Relaxed structures from a DFT study of the bcc Mo(110) / 7.1 S atoms per nm² / bcc Mo(110) junction

They can include metastable forms and reference structures, such as a clean host or a free molecule. Learned potentials proposed many of the starting structures, and made any amorphous part.

The stack (Mo76S4), relaxed in r2SCAN under constraints:
80
Lattice="7.7178 0 0 2.5726 7.2764 0 0 0 36" pbc="T T F"
Mo 3.859 0 6.5
Mo 1.286 0.91 6.5
Mo 6.431 1.819 6.5
Mo 3.859 2.729 6.5
Mo 1.286 3.638 6.5
Mo 6.431 4.548 6.5
Mo 3.859 5.457 6.5
Mo 9.004 6.367 6.5
Mo 0 0 8.728
Mo 5.145 0.91 8.728
Mo 2.573 1.819 8.728
Mo 7.718 2.729 8.728
Mo 5.145 3.638 8.728
Mo 2.573 4.548 8.728
Mo 7.718 5.457 8.728
Mo 5.145 6.367 8.728
Mo 3.863 2.713 10.948
Mo 6.435 4.55 10.909
Mo 3.856 0.009 10.952
Mo 1.285 0.914 10.957
Mo 6.441 1.817 10.978
Mo 1.279 3.613 10.974
Mo 3.837 5.448 10.955
Mo 9.003 6.375 10.954
Mo 5.139 3.629 13.1
Mo 7.67 5.435 13.092
Mo 5.149 6.363 13.092
Mo 0.025 0.002 13.188
Mo 2.642 1.806 13.231
Mo 7.712 2.8 13.203
Mo 2.523 4.562 13.167
Mo 5.231 0.852 13.277
S 1.467 0.712 15.145
S 3.802 3.204 15.079
Mo 6.177 4.483 15.374
Mo 3.658 5.571 15.366
Mo 8.74 5.991 15.414
Mo 6.216 7.076 15.409
S 8.356 3.574 15.636
S 6.019 1.079 15.702
Mo 7.191 2.479 17.543
Mo 4.6 3.431 17.509
Mo 2.111 1.487 17.585
Mo 2.085 4.279 17.588
Mo 9.872 6.998 17.611
Mo 4.688 0.66 17.682
Mo 7.25 5.2 17.691
Mo 4.728 6.125 17.694
Mo 0.831 0.67 19.802
Mo 5.959 1.571 19.832
Mo 3.386 2.467 19.802
Mo 8.542 3.37 19.824
Mo 5.972 4.272 19.829
Mo 3.395 5.187 19.826
Mo 8.56 6.112 19.826
Mo 5.963 7.006 19.871
Mo 7.259 2.463 22.05
Mo 4.683 0.65 22.054
Mo 2.103 1.556 22.056
Mo 4.677 3.373 22.054
Mo 2.112 4.282 22.052
Mo 7.255 5.186 22.067
Mo 4.682 6.106 22.051
Mo 9.825 7.01 22.053
Mo 0.825 0.646 24.283
Mo 5.971 1.555 24.283
Mo 3.398 2.465 24.283
Mo 8.543 3.374 24.283
Mo 5.971 4.284 24.283
Mo 3.398 5.193 24.283
Mo 8.543 6.103 24.283
Mo 5.971 7.012 24.283
Mo 4.684 0.646 26.511
Mo 2.112 1.555 26.511
Mo 7.257 2.465 26.511
Mo 4.684 3.374 26.511
Mo 2.112 4.284 26.511
Mo 7.257 5.193 26.511
Mo 4.684 6.103 26.511
Mo 9.83 7.012 26.511

The stack (Mo84S4), relaxed in r2SCAN under constraints:
88
Lattice="7.7178 0 0 2.5726 7.2764 0 0 0 36" pbc="T T F"
Mo 3.859 0 6.5
Mo 1.286 0.91 6.5
Mo 6.431 1.819 6.5
Mo 3.859 2.729 6.5
Mo 1.286 3.638 6.5
Mo 6.431 4.548 6.5
Mo 3.859 5.457 6.5
Mo 9.004 6.367 6.5
Mo 0 0 8.728
Mo 5.145 0.91 8.728
Mo 2.573 1.819 8.728
Mo 7.718 2.729 8.728
Mo 5.145 3.638 8.728
Mo 2.573 4.548 8.728
Mo 7.718 5.457 8.728
Mo 5.145 6.367 8.728
Mo 3.861 2.738 10.943
Mo 1.291 0.912 10.958
Mo 6.434 1.817 10.958
Mo 9.004 3.64 10.958
Mo 6.439 4.55 10.957
Mo 3.857 5.46 10.96
Mo 9.012 6.367 10.956
Mo 6.433 7.274 10.956
Mo 5.153 0.917 13.137
Mo 2.556 1.811 13.185
Mo 7.722 2.736 13.185
Mo 5.145 3.651 13.181
Mo 2.573 4.553 13.186
Mo 7.73 5.457 13.209
Mo 5.157 6.351 13.179
Mo 2.568 7.252 13.208
Mo 6.389 1.798 15.316
Mo 3.865 2.721 15.318
Mo 6.429 7.264 15.328
Mo 1.244 0.925 15.399
Mo 1.314 3.645 15.422
Mo 9.005 6.437 15.424
Mo 6.515 4.493 15.502
Mo 3.929 5.443 15.467
S 5.1 6.844 17.312
S 2.763 4.349 17.383
Mo 4.907 0.852 17.6
Mo 2.384 1.934 17.593
Mo 7.464 2.356 17.641
Mo 4.941 3.439 17.634
S 7.321 4.723 17.923
S 9.658 7.218 17.851
Mo 5.906 7.074 19.733
Mo 0.817 0.645 19.812
Mo 8.605 3.365 19.836
Mo 3.416 5.13 19.81
Mo 8.492 6.124 19.767
Mo 5.983 1.569 19.916
Mo 3.46 2.492 19.918
Mo 5.993 4.303 19.906
Mo 2.135 4.314 22.027
Mo 4.691 6.11 22.026
Mo 9.847 7.014 22.049
Mo 4.703 0.64 22.054
Mo 2.126 1.554 22.05
Mo 7.292 2.48 22.05
Mo 4.695 3.373 22.098
Mo 7.264 5.216 22.056
Mo 0.844 0.65 24.277
Mo 5.987 1.553 24.293
Mo 3.414 2.474 24.278
Mo 8.557 3.378 24.277
Mo 5.988 4.293 24.279
Mo 3.408 5.2 24.28
Mo 8.564 6.107 24.276
Mo 5.982 7.017 24.278
Mo 4.703 0.652 26.508
Mo 2.13 1.562 26.508
Mo 7.275 2.472 26.508
Mo 4.703 3.381 26.508
Mo 2.13 4.291 26.508
Mo 7.275 5.2 26.508
Mo 4.703 6.11 26.508
Mo 9.848 7.019 26.508
Mo 0.844 0.652 28.736
Mo 5.989 1.562 28.736
Mo 3.416 2.472 28.736
Mo 8.562 3.381 28.736
Mo 5.989 4.291 28.736
Mo 3.416 5.2 28.736
Mo 8.562 6.11 28.736
Mo 5.989 7.019 28.736

The stack (Mo76S4), relaxed in r2SCAN under constraints:
80
Lattice="7.7178 0 0 2.5726 7.2764 0 0 0 36" pbc="T T F"
Mo 3.859 0 6.5
Mo 1.286 0.91 6.5
Mo 6.431 1.819 6.5
Mo 3.859 2.729 6.5
Mo 1.286 3.638 6.5
Mo 6.431 4.548 6.5
Mo 3.859 5.457 6.5
Mo 9.004 6.367 6.5
Mo 0 0 8.728
Mo 5.145 0.91 8.728
Mo 2.573 1.819 8.728
Mo 7.718 2.729 8.728
Mo 5.145 3.638 8.728
Mo 2.573 4.548 8.728
Mo 7.718 5.457 8.728
Mo 5.145 6.367 8.728
Mo 3.854 0 10.956
Mo 1.284 0.913 10.958
Mo 6.431 1.819 10.954
Mo 3.857 2.726 10.951
Mo 1.288 3.644 10.957
Mo 6.433 4.547 10.953
Mo 3.86 5.457 10.953
Mo 9.001 6.371 10.959
Mo 5.136 0.917 13.188
Mo 2.568 1.813 13.21
Mo 7.714 2.738 13.19
Mo 5.12 3.674 13.173
Mo 2.554 4.537 13.175
Mo 7.726 5.458 13.21
Mo 5.16 6.382 13.177
Mo 2.595 7.244 13.159
S 6.563 1.63 15.008
Mo 3.871 5.439 15.336
Mo 1.244 0.861 15.404
Mo 3.883 2.74 15.359
Mo 6.415 4.532 15.358
Mo 9.059 6.385 15.396
Mo 1.335 3.68 15.469
Mo 6.377 7.243 15.466
S 4.748 1.028 17.627
Mo 2.558 1.902 17.591
S 7.738 3.151 17.62
Mo 5.177 3.599 17.611
Mo 2.654 4.648 17.597
Mo 7.651 5.505 17.593
Mo 5.028 6.324 17.597
S 2.689 7.131 17.702
Mo 3.874 0.037 19.741
Mo 8.969 3.637 19.739
Mo 1.289 0.871 19.814
Mo 6.405 1.862 19.8
Mo 3.849 2.772 19.834
Mo 6.4 4.577 19.832
Mo 9.041 6.353 19.817
Mo 3.864 5.451 19.856
Mo 7.714 0.009 22.033
Mo 5.154 0.927 21.999
Mo 2.56 1.828 22.006
Mo 7.702 2.728 21.998
Mo 5.141 3.648 22.034
Mo 2.563 4.552 22.028
Mo 7.718 5.473 22.004
Mo 5.148 6.379 22.029
Mo 3.855 0.009 24.243
Mo 1.282 0.918 24.243
Mo 6.427 1.828 24.243
Mo 3.855 2.737 24.243
Mo 9 3.647 24.243
Mo 6.427 4.556 24.243
Mo 3.855 5.466 24.243
Mo 9 6.375 24.243
Mo 7.714 0.009 26.471
Mo 5.141 0.918 26.471
Mo 2.568 1.828 26.471
Mo 7.714 2.737 26.471
Mo 5.141 3.647 26.471
Mo 2.568 4.556 26.471
Mo 7.714 5.466 26.471
Mo 5.141 6.375 26.471

The stack (Mo77S4), relaxed in r2SCAN under constraints:
81
Lattice="7.7178 0 0 2.5726 7.2764 0 0 0 36" pbc="T T F"
Mo 3.859 0 6.5
Mo 1.286 0.91 6.5
Mo 6.431 1.819 6.5
Mo 3.859 2.729 6.5
Mo 1.286 3.638 6.5
Mo 6.431 4.548 6.5
Mo 3.859 5.457 6.5
Mo 9.004 6.367 6.5
Mo 0 0 8.728
Mo 5.145 0.91 8.728
Mo 2.573 1.819 8.728
Mo 7.718 2.729 8.728
Mo 5.145 3.638 8.728
Mo 2.573 4.548 8.728
Mo 7.718 5.457 8.728
Mo 5.145 6.367 8.728
Mo 6.432 1.819 10.941
Mo 1.287 0.914 10.962
Mo 3.857 2.727 10.954
Mo 1.294 3.651 10.955
Mo 6.432 4.547 10.956
Mo 3.866 5.45 10.957
Mo 8.997 6.368 10.963
Mo 6.419 7.274 10.954
Mo 2.617 7.211 13.124
Mo 5.1 0.914 13.163
Mo 2.569 1.818 13.241
Mo 7.73 2.772 13.164
Mo 5.112 3.684 13.2
Mo 2.559 4.528 13.191
Mo 7.718 5.462 13.242
Mo 5.168 6.377 13.191
S 6.648 1.514 14.758
Mo 1.283 0.883 15.407
Mo 3.884 2.797 15.45
Mo 6.359 4.549 15.447
Mo 3.848 5.476 15.378
Mo 9.03 6.359 15.405
Mo 3.817 0.013 15.536
Mo 9.01 3.685 15.534
Mo 6.463 1.769 16.941
Mo 2.728 1.949 17.725
Mo 2.577 4.778 17.727
Mo 7.544 5.351 17.727
Mo 4.931 6.441 17.724
S 4.728 0.446 17.802
S 8.29 2.97 17.8
Mo 5.042 3.784 17.77
S 2.633 7.193 18.011
Mo 3.801 0.079 19.965
Mo 1.24 0.937 20.005
Mo 6.337 1.957 19.989
Mo 3.81 2.846 20.026
Mo 8.954 3.721 19.963
Mo 6.336 4.632 20.024
Mo 8.99 6.417 20.006
Mo 3.813 5.525 20.072
Mo 7.658 0.086 22.227
Mo 5.102 0.996 22.198
Mo 2.515 1.902 22.216
Mo 7.653 2.801 22.197
Mo 5.085 3.723 22.238
Mo 2.51 4.628 22.245
Mo 7.66 5.539 22.215
Mo 5.094 6.453 22.245
Mo 3.801 0.084 24.448
Mo 1.228 0.993 24.448
Mo 6.373 1.903 24.448
Mo 3.801 2.812 24.448
Mo 8.946 3.722 24.448
Mo 6.373 4.631 24.448
Mo 3.801 5.541 24.448
Mo 8.946 6.451 24.448
Mo 7.66 0.084 26.676
Mo 5.087 0.993 26.676
Mo 2.515 1.903 26.676
Mo 7.66 2.812 26.676
Mo 5.087 3.722 26.676
Mo 2.515 4.631 26.676
Mo 7.66 5.541 26.676
Mo 5.087 6.451 26.676

The stack (Mo77S4), relaxed in r2SCAN under constraints:
81
Lattice="7.7178 0 0 2.5726 7.2764 0 0 0 36" pbc="T T F"
Mo 3.859 0 6.5
Mo 1.286 0.91 6.5
Mo 6.431 1.819 6.5
Mo 3.859 2.729 6.5
Mo 1.286 3.638 6.5
Mo 6.431 4.548 6.5
Mo 3.859 5.457 6.5
Mo 9.004 6.367 6.5
Mo 0 0 8.728
Mo 5.145 0.91 8.728
Mo 2.573 1.819 8.728
Mo 7.718 2.729 8.728
Mo 5.145 3.638 8.728
Mo 2.573 4.548 8.728
Mo 7.718 5.457 8.728
Mo 5.145 6.367 8.728
Mo 1.297 0.91 10.933
Mo 6.428 4.544 10.929
Mo 3.864 0.002 10.951
Mo 6.431 1.809 10.957
Mo 3.877 2.722 10.968
Mo 1.287 3.637 10.963
Mo 3.853 5.45 10.959
Mo 8.992 6.366 10.958
Mo 2.622 1.799 13.121
Mo 7.784 2.693 13.13
Mo 5.175 3.616 13.104
Mo 7.62 5.441 13.105
Mo 10.254 7.234 13.132
Mo 2.559 4.599 13.237
Mo 5.122 6.377 13.166
Mo 5.181 0.894 13.335
S 1.123 1.093 14.994
S 4.068 3.817 15.188
S 7.489 3.847 15.174
Mo 8.485 6.121 15.473
Mo 3.339 6.089 15.639
Mo 3.337 0.533 15.703
Mo 1.919 3.255 15.745
Mo 5.835 5.305 15.735
S 5.695 1.192 15.783
Mo 7.07 0.428 17.814
Mo 7.118 3.268 17.839
Mo 4.439 4.116 17.857
Mo 1.929 5.052 17.942
Mo 4.501 1.407 17.966
Mo 1.917 2.218 18.022
Mo 7.062 5.943 17.985
Mo 4.503 6.86 17.977
Mo 5.794 2.313 20.093
Mo 3.203 3.202 20.144
Mo 8.332 4.098 20.119
Mo 5.763 5.012 20.131
Mo 3.202 5.926 20.128
Mo 8.365 6.858 20.123
Mo 3.222 0.461 20.18
Mo 0.619 1.376 20.152
Mo 7.061 0.473 22.349
Mo 4.498 1.383 22.362
Mo 1.913 2.292 22.366
Mo 7.061 3.204 22.352
Mo 4.491 4.106 22.36
Mo 1.916 5.023 22.364
Mo 7.069 5.923 22.37
Mo 4.495 6.839 22.369
Mo 3.205 0.472 24.59
Mo 0.632 1.381 24.59
Mo 5.778 2.291 24.59
Mo 3.205 3.2 24.59
Mo 8.35 4.11 24.59
Mo 5.778 5.02 24.59
Mo 3.205 5.929 24.59
Mo 8.35 6.839 24.59
Mo 7.064 0.472 26.818
Mo 4.491 1.381 26.818
Mo 1.919 2.291 26.818
Mo 7.064 3.2 26.818
Mo 4.491 4.11 26.818
Mo 1.919 5.02 26.818
Mo 7.064 5.929 26.818
Mo 4.491 6.839 26.818

The stack (Mo77S4), relaxed in r2SCAN under constraints:
81
Lattice="7.7178 0 0 2.5726 7.2764 0 0 0 36" pbc="T T F"
Mo 3.859 0 6.5
Mo 1.286 0.91 6.5
Mo 6.431 1.819 6.5
Mo 3.859 2.729 6.5
Mo 1.286 3.638 6.5
Mo 6.431 4.548 6.5
Mo 3.859 5.457 6.5
Mo 9.004 6.367 6.5
Mo 0 0 8.728
Mo 5.145 0.91 8.728
Mo 2.573 1.819 8.728
Mo 7.718 2.729 8.728
Mo 5.145 3.638 8.728
Mo 2.573 4.548 8.728
Mo 7.718 5.457 8.728
Mo 5.145 6.367 8.728
Mo 1.279 0.903 10.934
Mo 9.002 6.366 10.948
Mo 6.428 1.828 10.959
Mo 3.857 2.726 10.963
Mo 9.002 3.635 10.958
Mo 6.422 4.542 10.965
Mo 3.867 5.45 10.96
Mo 6.428 7.274 10.958
Mo 2.572 4.606 13.15
Mo 0.016 0.011 13.165
Mo 5.202 0.89 13.152
Mo 2.584 1.826 13.173
Mo 7.722 2.722 13.19
Mo 7.694 5.438 13.178
Mo 5.14 6.372 13.191
Mo 5.115 3.617 13.279
S 3.677 2.598 15.18
Mo 3.842 0.074 15.29
Mo 1.354 3.594 15.294
Mo 1.25 0.885 15.42
Mo 6.512 4.603 15.372
Mo 9.042 6.391 15.352
Mo 6.421 1.766 15.476
Mo 3.809 5.468 15.474
Mo 2.813 1.984 17.528
Mo 0.237 0.165 17.739
Mo 7.924 2.767 17.687
S 6.94 4.91 17.686
Mo 9.389 4.966 17.658
Mo 5.256 6.558 17.685
Mo 7.816 7.202 17.657
S 5.491 2.184 17.811
S 3.889 4.469 17.807
Mo 1.442 1.018 19.975
Mo 6.55 1.856 19.966
Mo 4.008 2.836 19.954
Mo 6.635 4.692 20.035
Mo 3.937 5.554 19.967
Mo 9.161 6.473 20.036
Mo 3.948 0.135 20.072
Mo 1.445 3.673 20.07
Mo 0.146 0.102 22.224
Mo 5.29 1.021 22.231
Mo 2.727 1.927 22.226
Mo 7.871 2.819 22.228
Mo 5.308 3.753 22.193
Mo 2.727 4.645 22.232
Mo 7.857 5.553 22.228
Mo 5.281 6.479 22.228
Mo 4.005 0.103 24.448
Mo 1.433 1.012 24.448
Mo 6.578 1.922 24.448
Mo 4.005 2.831 24.448
Mo 1.433 3.741 24.448
Mo 6.578 4.651 24.448
Mo 4.005 5.56 24.448
Mo 9.151 6.47 24.448
Mo 0.147 0.103 26.676
Mo 5.292 1.012 26.676
Mo 2.719 1.922 26.676
Mo 7.864 2.831 26.676
Mo 5.292 3.741 26.676
Mo 2.719 4.651 26.676
Mo 7.864 5.56 26.676
Mo 5.292 6.47 26.676

The stack (Mo85S4), relaxed in r2SCAN under constraints:
89
Lattice="7.7178 0 0 2.5726 7.2764 0 0 0 36" pbc="T T F"
Mo 3.859 0 6.5
Mo 1.286 0.91 6.5
Mo 6.431 1.819 6.5
Mo 3.859 2.729 6.5
Mo 1.286 3.638 6.5
Mo 6.431 4.548 6.5
Mo 3.859 5.457 6.5
Mo 9.004 6.367 6.5
Mo 0 0 8.728
Mo 5.145 0.91 8.728
Mo 2.573 1.819 8.728
Mo 7.718 2.729 8.728
Mo 5.145 3.638 8.728
Mo 2.573 4.548 8.728
Mo 7.718 5.457 8.728
Mo 5.145 6.367 8.728
Mo 6.428 4.55 10.946
Mo 1.291 0.911 10.954
Mo 6.428 1.819 10.954
Mo 3.859 2.734 10.961
Mo 1.29 3.635 10.96
Mo 3.863 5.452 10.962
Mo 9.005 6.369 10.962
Mo 6.429 7.275 10.961
Mo 5.128 0.935 13.176
Mo 2.569 1.818 13.21
Mo 7.71 2.747 13.162
Mo 5.132 3.625 13.208
Mo 2.603 4.541 13.215
Mo 7.726 5.437 13.184
Mo 5.15 6.347 13.177
Mo 2.572 7.275 13.153
Mo 1.238 0.929 15.286
Mo 8.95 6.447 15.306
Mo 6.46 1.816 15.393
Mo 1.291 3.649 15.447
Mo 6.425 4.507 15.4
Mo 3.921 5.438 15.447
Mo 6.466 7.24 15.384
Mo 3.87 2.627 15.591
S 2.165 5.205 17.06
Mo 2.528 0.502 17.497
Mo 5.421 0.815 17.739
Mo 7.918 2.61 17.711
Mo 7.601 5.371 17.695
Mo 5.3 3.435 17.756
S 2.794 2.745 17.998
S 7.723 0.327 18.305
S 5.27 5.679 18.344
Mo 9.155 6.2 20.028
Mo 6.55 1.695 20.109
Mo 3.984 2.481 20.06
Mo 1.416 3.543 20.076
Mo 6.601 4.341 20.114
Mo 6.566 7.101 20.058
Mo 1.408 0.785 20.207
Mo 3.998 5.202 20.268
Mo 5.278 0.722 22.3
Mo 2.709 1.636 22.338
Mo 7.849 2.567 22.322
Mo 5.293 3.446 22.346
Mo 2.691 4.357 22.346
Mo 7.856 5.288 22.311
Mo 5.279 6.174 22.337
Mo 2.694 7.106 22.331
Mo 1.417 0.728 24.553
Mo 6.566 1.638 24.561
Mo 3.991 2.542 24.554
Mo 1.416 3.461 24.552
Mo 6.562 4.37 24.558
Mo 3.989 5.278 24.561
Mo 9.129 6.188 24.553
Mo 6.566 7.099 24.558
Mo 5.276 0.729 26.786
Mo 2.703 1.638 26.786
Mo 7.849 2.548 26.786
Mo 5.276 3.457 26.786
Mo 2.703 4.367 26.786
Mo 7.849 5.276 26.786
Mo 5.276 6.186 26.786
Mo 2.703 7.096 26.786
Mo 1.417 0.729 29.014
Mo 6.562 1.638 29.014
Mo 3.99 2.548 29.014
Mo 1.417 3.457 29.014
Mo 6.562 4.367 29.014
Mo 3.99 5.276 29.014
Mo 9.135 6.186 29.014
Mo 6.562 7.096 29.014

The stack (Mo77S4), relaxed in r2SCAN under constraints:
81
Lattice="7.7178 0 0 2.5726 7.2764 0 0 0 36" pbc="T T F"
Mo 3.859 0 6.5
Mo 1.286 0.91 6.5
Mo 6.431 1.819 6.5
Mo 3.859 2.729 6.5
Mo 1.286 3.638 6.5
Mo 6.431 4.548 6.5
Mo 3.859 5.457 6.5
Mo 9.004 6.367 6.5
Mo 0 0 8.728
Mo 5.145 0.91 8.728
Mo 2.573 1.819 8.728
Mo 7.718 2.729 8.728
Mo 5.145 3.638 8.728
Mo 2.573 4.548 8.728
Mo 7.718 5.457 8.728
Mo 5.145 6.367 8.728
Mo 3.862 0 10.958
Mo 1.288 0.914 10.959
Mo 6.431 1.821 10.954
Mo 3.865 2.732 10.956
Mo 9.003 3.644 10.96
Mo 6.441 4.542 10.955
Mo 3.858 5.458 10.952
Mo 9.002 6.369 10.955
Mo 5.171 6.335 13.145
Mo 5.146 0.908 13.204
Mo 2.575 1.828 13.179
Mo 7.713 2.74 13.198
Mo 5.139 3.643 13.181
Mo 2.569 4.564 13.188
Mo 7.721 5.461 13.215
Mo 10.273 7.271 13.173
Mo 1.406 0.781 15.229
Mo 6.401 1.892 15.388
Mo 3.812 2.8 15.396
Mo 6.393 4.605 15.425
Mo 3.881 5.453 15.409
Mo 3.888 0.004 15.473
Mo 8.985 3.669 15.501
Mo 9.049 6.311 15.469
S 8.165 1.954 16.93
S 4.79 1.362 17.234
Mo 5.018 3.698 17.746
Mo 2.569 1.87 17.835
Mo 2.604 4.641 17.791
Mo 7.475 5.483 17.784
Mo 5.035 6.396 17.784
S 9.507 6.827 17.813
S 7.191 3.356 18.597
Mo 3.747 0.147 20.085
Mo 1.227 0.981 20.106
Mo 3.752 2.853 20.132
Mo 8.952 3.743 20.087
Mo 3.765 5.576 20.097
Mo 8.884 6.488 20.094
Mo 6.29 1.931 20.236
Mo 6.242 4.772 20.225
Mo 7.603 0.114 22.345
Mo 2.432 1.935 22.326
Mo 2.45 4.674 22.341
Mo 5.022 6.513 22.345
Mo 5.019 1.023 22.351
Mo 7.581 2.85 22.351
Mo 5.003 3.768 22.376
Mo 7.607 5.582 22.361
Mo 3.735 0.127 24.576
Mo 1.162 1.037 24.576
Mo 6.308 1.946 24.576
Mo 3.735 2.856 24.576
Mo 8.88 3.766 24.576
Mo 6.308 4.675 24.576
Mo 3.735 5.585 24.576
Mo 8.88 6.494 24.576
Mo 7.594 0.127 26.804
Mo 5.021 1.037 26.804
Mo 2.449 1.946 26.804
Mo 7.594 2.856 26.804
Mo 5.021 3.766 26.804
Mo 2.449 4.675 26.804
Mo 7.594 5.585 26.804
Mo 5.021 6.494 26.804

The stack (Mo75S4), relaxed in r2SCAN under constraints:
79
Lattice="7.7178 0 0 2.5726 7.2764 0 0 0 36" pbc="T T F"
Mo 3.859 0 6.5
Mo 1.286 0.91 6.5
Mo 6.431 1.819 6.5
Mo 3.859 2.729 6.5
Mo 1.286 3.638 6.5
Mo 6.431 4.548 6.5
Mo 3.859 5.457 6.5
Mo 9.004 6.367 6.5
Mo 0 0 8.728
Mo 5.145 0.91 8.728
Mo 2.573 1.819 8.728
Mo 7.718 2.729 8.728
Mo 5.145 3.638 8.728
Mo 2.573 4.548 8.728
Mo 7.718 5.457 8.728
Mo 5.145 6.367 8.728
Mo 3.845 2.719 10.94
Mo 8.992 3.642 10.943
Mo 6.439 4.539 10.947
Mo 3.874 5.479 10.935
Mo 1.26 0.909 10.985
Mo 6.43 1.807 10.962
Mo 9.007 6.367 10.961
Mo 6.445 7.273 10.964
Mo 5.207 0.946 13.149
Mo 5.123 3.64 13.069
Mo 2.56 4.541 13.064
Mo 2.55 1.729 13.18
Mo 7.741 2.847 13.233
Mo 5.181 6.328 13.159
Mo 2.608 7.265 13.212
Mo 7.676 5.542 13.267
S 1.666 3.501 15.076
S 1.657 0.277 15.208
S 6.323 2.027 15.186
Mo 3.873 2.503 15.308
Mo 3.666 5.21 15.324
Mo 6.177 4.379 15.369
S 7.946 6.362 15.646
Mo 2.152 1.397 17.412
Mo 2.152 4.099 17.433
Mo 4.669 0.59 17.494
Mo 7.254 2.343 17.511
Mo 4.715 6.03 17.541
Mo 9.81 6.828 17.452
Mo 4.753 3.315 17.6
Mo 7.292 5.08 17.598
Mo 0.877 0.558 19.704
Mo 6.034 1.455 19.688
Mo 3.436 2.379 19.719
Mo 8.603 3.261 19.7
Mo 3.444 5.111 19.715
Mo 8.626 6.008 19.696
Mo 6.031 6.937 19.708
Mo 6.013 4.19 19.76
Mo 4.731 0.543 21.932
Mo 2.159 1.456 21.941
Mo 7.306 2.365 21.944
Mo 4.732 3.272 21.937
Mo 2.153 4.188 21.942
Mo 7.307 5.096 21.944
Mo 4.726 6.009 21.948
Mo 9.878 6.921 21.928
Mo 0.879 0.553 24.168
Mo 6.024 1.462 24.168
Mo 3.451 2.372 24.168
Mo 8.597 3.281 24.168
Mo 6.024 4.191 24.168
Mo 3.451 5.1 24.168
Mo 8.597 6.01 24.168
Mo 6.024 6.919 24.168
Mo 4.738 0.553 26.396
Mo 2.165 1.462 26.396
Mo 7.31 2.372 26.396
Mo 4.738 3.281 26.396
Mo 2.165 4.191 26.396
Mo 7.31 5.1 26.396
Mo 4.738 6.01 26.396
Mo 9.883 6.919 26.396

The stack (Mo83S4), relaxed in r2SCAN under constraints:
87
Lattice="7.7178 0 0 2.5726 7.2764 0 0 0 36" pbc="T T F"
Mo 3.859 0 6.5
Mo 1.286 0.91 6.5
Mo 6.431 1.819 6.5
Mo 3.859 2.729 6.5
Mo 1.286 3.638 6.5
Mo 6.431 4.548 6.5
Mo 3.859 5.457 6.5
Mo 9.004 6.367 6.5
Mo 0 0 8.728
Mo 5.145 0.91 8.728
Mo 2.573 1.819 8.728
Mo 7.718 2.729 8.728
Mo 5.145 3.638 8.728
Mo 2.573 4.548 8.728
Mo 7.718 5.457 8.728
Mo 5.145 6.367 8.728
Mo 9.004 3.641 10.947
Mo 1.29 0.909 10.957
Mo 6.436 1.817 10.957
Mo 3.866 2.73 10.954
Mo 6.436 4.552 10.955
Mo 3.858 5.462 10.966
Mo 9.006 6.373 10.964
Mo 6.433 7.274 10.957
Mo 7.692 0.002 13.221
Mo 5.144 0.897 13.192
Mo 2.56 1.812 13.167
Mo 7.709 2.737 13.174
Mo 5.155 3.632 13.179
Mo 2.594 4.573 13.165
Mo 7.721 5.456 13.19
Mo 5.16 6.367 13.197
Mo 3.838 2.73 15.297
Mo 8.988 3.631 15.293
Mo 3.921 0.038 15.377
Mo 1.266 0.823 15.414
Mo 3.889 5.421 15.387
Mo 9.042 6.358 15.435
Mo 6.456 1.937 15.471
Mo 6.391 4.631 15.494
S 8.1 2.603 17.309
S 5.035 1.132 17.412
S 2.94 6.658 17.442
Mo 2.589 1.604 17.541
Mo 4.89 3.484 17.598
Mo 2.389 4.311 17.55
S 6.668 5.461 17.875
Mo 0.876 0.5 19.642
Mo 5.972 1.448 19.737
Mo 8.592 3.201 19.661
Mo 8.533 5.932 19.681
Mo 5.961 6.969 19.723
Mo 3.474 2.417 19.83
Mo 6.013 4.181 19.824
Mo 3.437 5.132 19.772
Mo 4.755 0.558 21.916
Mo 2.156 1.481 21.95
Mo 7.323 2.364 21.928
Mo 2.165 4.214 21.945
Mo 7.347 5.11 21.924
Mo 4.754 6.039 21.936
Mo 9.887 6.937 21.932
Mo 4.734 3.292 21.989
Mo 0.88 0.559 24.17
Mo 6.028 1.467 24.173
Mo 3.452 2.375 24.166
Mo 8.592 3.292 24.171
Mo 6.027 4.198 24.173
Mo 3.447 5.112 24.177
Mo 8.599 6.024 24.157
Mo 6.025 6.922 24.161
Mo 4.745 0.565 26.397
Mo 2.172 1.475 26.397
Mo 7.317 2.384 26.397
Mo 4.745 3.294 26.397
Mo 2.172 4.203 26.397
Mo 7.317 5.113 26.397
Mo 4.745 6.022 26.397
Mo 9.89 6.932 26.397
Mo 0.886 0.565 28.625
Mo 6.031 1.475 28.625
Mo 3.459 2.384 28.625
Mo 8.604 3.294 28.625
Mo 6.031 4.203 28.625
Mo 3.459 5.113 28.625
Mo 8.604 6.022 28.625
Mo 6.031 6.932 28.625
